Relaxed point defects in ZnInAsSe (R3m)

Each is one defect in a periodic cell, named by the atoms that it adds and removes. Nearby atoms may have rearranged, and its site needn't be the most stable one. Unless it was free, the lattice is the bulk crystal's, which may come from another functional.

One interstitial Ag atom (AgAs12In12Se12Zn12, charge +1), relaxed in r2SCAN+rVV10:
49
Lattice="-8.346 2.4093 -6.7598 -2.0865 -8.4325 -6.7598 -10.4325 1.2046 6.7598" pbc="T T T"
As -10.434 -6.022 -11.087
In -10.419 -3.619 -10.188
Se -14.613 -3.642 -7.553
Se -4.184 -7.123 -7.516
Se -10.431 -3.625 -7.544
Se -6.274 -3.622 -7.547
Se -8.259 -0.058 -7.513
Zn -16.698 -4.822 -6.772
Zn -12.519 -4.814 -6.764
Zn -20.83 -4.789 -6.732
Zn -8.363 -4.829 -6.746
Zn -14.757 -1.294 -6.727
Zn -10.439 -1.255 -6.729
As -16.712 -4.805 -4.357
As -18.776 -1.234 -4.354
As -12.492 -4.808 -4.349
As -8.341 -4.82 -4.338
As -4.162 -4.84 -4.324
As -14.607 -1.205 -4.33
As -10.431 -1.196 -4.326
As -6.276 -1.185 -4.324
As -12.509 2.407 -4.327
In -14.603 -5.961 -3.501
In -12.516 -2.405 -3.452
In -4.224 -2.437 -3.47
In -14.6 1.208 -3.455
In -10.422 -6.018 -3.435
In -6.265 -6.026 -3.447
In -16.683 -2.408 -3.44
In -8.354 -2.418 -3.448
In -10.427 1.206 -3.435
In -6.257 1.221 -3.432
Ag -2.078 -1.204 -1.718
Se -10.429 -6.022 -0.79
Se -12.506 -2.394 -0.793
Se -8.373 -2.404 -0.794
Se -14.582 1.205 -0.795
Se -10.417 1.214 -0.782
Se -6.269 1.21 -0.787
Se -4.26 -2.462 -0.737
Zn -12.494 0.01 -0.114
Zn -10.437 -3.62 -0.008
Zn -14.607 -3.466 0.039
Zn -16.562 -0.074 0.038
Zn -8.342 -0.005 -0.007
Zn -4.226 0.021 0.031
As -12.518 -0.004 2.36
As -8.326 0.018 2.408
In -10.375 -1.241 3.264

One interstitial Ag atom (AgAs12In12Se12Zn12, charge -1), loosely relaxed in r2SCAN+rVV10:
49
Lattice="-8.346 2.4093 -6.7598 -2.0865 -8.4325 -6.7598 -10.4325 1.2046 6.7598" pbc="T T T"
As -10.402 -6.031 -11.129
In -10.431 -3.632 -10.197
Se -14.672 -3.701 -7.564
Se -10.461 -3.623 -7.55
Se -4.109 -7.102 -7.542
Se -6.319 -3.668 -7.492
Se -8.034 -0.052 -7.523
Zn -10.58 -1.157 -6.881
Zn -16.708 -4.893 -6.77
Zn -8.412 -4.866 -6.75
Zn -12.539 -4.825 -6.799
As -12.504 -4.823 -4.38
As -10.409 -1.204 -4.439
As -12.486 2.4 -4.399
As -16.702 -4.829 -4.346
As -8.347 -4.837 -4.34
As -4.152 -4.796 -4.315
As -14.658 -1.251 -4.302
As -6.168 -1.257 -4.302
As -18.776 -1.227 -4.34
In -14.594 -6.017 -3.48
In -10.433 -6.039 -3.454
In -6.245 -6.037 -3.466
In -12.493 -2.403 -3.507
In -8.33 -2.408 -3.491
In -14.571 1.19 -3.489
In -10.405 1.19 -3.505
In -6.252 1.164 -3.452
In -16.714 -2.441 -3.368
In -4.101 -2.429 -3.293
Ag -2.106 -1.332 -1.545
Se -10.351 1.229 -0.858
Se -10.402 -6.016 -0.801
Se -12.532 -2.387 -0.836
Se -8.508 -2.412 -0.826
Se -14.49 1.174 -0.827
Se -6.248 1.176 -0.801
Se -4.597 -2.596 -0.646
Zn -4.17 -0.116 -0.072
Zn -12.401 0.01 -0.11
Zn -10.525 -3.616 -0.006
Zn -14.61 -3.505 0.022
Zn -16.477 -0.078 0.036
Zn -8.332 -0.018 -0.037
Zn -18.691 3.59 -0.032
Zn -6.61 -3.758 0.051
As -12.47 -0.015 2.329
As -8.314 -0.01 2.382
In -10.372 -1.228 3.324

One interstitial Ag atom (AgAs12In12Se12Zn12, atomic moments summing to 0.6 μB), loosely relaxed in r2SCAN+rVV10:
49
Lattice="-8.346 2.4093 -6.7598 -2.0865 -8.4325 -6.7598 -10.4325 1.2046 6.7598" pbc="T T T"
As -10.389 -6.001 -11.113
In -10.454 -3.6 -10.185
Se -4.163 -7.213 -7.536
Se -14.66 -3.73 -7.515
Se -10.466 -3.619 -7.54
Se -6.31 -3.642 -7.55
Se -8.329 0 -7.537
Zn -16.743 -4.897 -6.752
Zn -8.39 -4.842 -6.791
Zn -4.224 -4.814 -6.769
Zn -6.283 -1.25 -6.767
Zn -10.418 -1.207 -6.813
Zn -12.536 -4.83 -6.748
Zn -14.727 -1.266 -6.678
As -8.356 -4.828 -4.364
As -10.472 -1.142 -4.386
As -12.479 2.332 -4.387
As -16.701 -4.841 -4.337
As -12.487 -4.788 -4.33
As -4.186 -4.785 -4.339
As -18.801 -1.207 -4.339
As -14.618 -1.215 -4.298
As -6.229 -1.234 -4.337
In -3.921 -2.27 -3.566
In -6.289 -6.144 -3.476
In -8.453 -2.379 -3.474
In -10.429 -6.025 -3.42
In -14.583 -5.942 -3.413
In -16.726 -2.432 -3.444
In -12.505 -2.393 -3.427
In -14.579 1.201 -3.421
In -10.36 1.239 -3.428
In -6.255 1.178 -3.425
Ag -6.094 -3.528 -2.487
Se -10.443 -6.03 -0.773
Se -12.574 -2.399 -0.78
Se -8.478 -2.395 -0.757
Se -4.102 -2.371 -0.818
Se -14.62 1.151 -0.774
Se -10.408 1.215 -0.8
Se -6.274 1.181 -0.78
Zn -12.501 0.006 -0.066
Zn -4.165 0.012 -0.054
Zn -10.526 -3.618 0.004
Zn -8.358 -0.007 0.009
As -8.295 0.007 2.428
As -12.31 0.114 2.351
In -10.34 -1.232 3.345
Zn -10.434 1.203 6.745
